Relaxed surfaces of Ba3O (Cmme)

Miller indices refer to the conventional cell with roughly a = 6.6 Å, b = 19.1 Å, c = 6.8 Å. A slab's termination, or an adsorbate's site, needn't be the most stable one. Unless it was free, the lattice is the bulk crystal's, which may come from another functional.

A (010) slab (12 Ba and 4 O atoms, net moment 2 μB), relaxed in r2SCAN with the first 6 atoms held:
16
Lattice="6.4015 0 0 0 6.7487 0 0 0 32.5677" pbc="T T F"
Ba 0 1.695 14.397
Ba 3.201 5.054 14.397
Ba 3.201 1.338 18.171
Ba 0 5.411 18.171
O 1.6 0 19.532
O 4.801 0 19.532
Ba 0 1.334 7.953
Ba 3.201 5.414 7.953
O 1.6 0 9.252
O 4.801 0 9.252
Ba 3.201 1.358 10.661
Ba 0 5.391 10.661
Ba 0 1.331 20.911
Ba 3.201 5.417 20.911
Ba 3.201 1.704 24.587
Ba 0 5.045 24.587

A (061) slab (24 Ba and 8 O atoms, net moment 3.5 μB), relaxed in r2SCAN with the first 14 atoms held:
32
Lattice="6.4015 0 0 -3.2008 22.7023 0 0 0 30.5921" pbc="T T F"
Ba 0 4.07 12.947
Ba 3.201 21.908 13.532
Ba 0 14.5 14.006
Ba 3.201 6.456 14.158
O 1.6 4.647 14.766
O 4.801 4.647 14.766
Ba 3.201 2.838 15.375
Ba 3.201 17.496 15.526
Ba 0 10.088 16
Ba 0 5.224 16.586
Ba 0 20.519 17.06
Ba 3.201 12.474 17.211
O 1.6 10.665 17.82
O 4.801 10.665 17.82
Ba 0.055 2.626 8.356
Ba 3.236 5.697 9.529
Ba 3.225 20.765 9.901
Ba 0.006 8.485 11.043
Ba 3.219 0.402 11.105
O -1.592 21.242 11.681
O 1.618 21.229 11.659
Ba 0.009 19.473 12.354
Ba 3.209 11.4 12.501
Ba 3.201 8.88 18.397
Ba -0.01 0.66 18.506
Ba 0.02 16.137 18.928
Ba 0.003 11.272 19.594
Ba 3.208 18.664 19.874
O -1.578 16.925 20.761
O 1.601 16.929 20.776
Ba 3.213 15.215 21.474
Ba 0.003 17.902 22.313
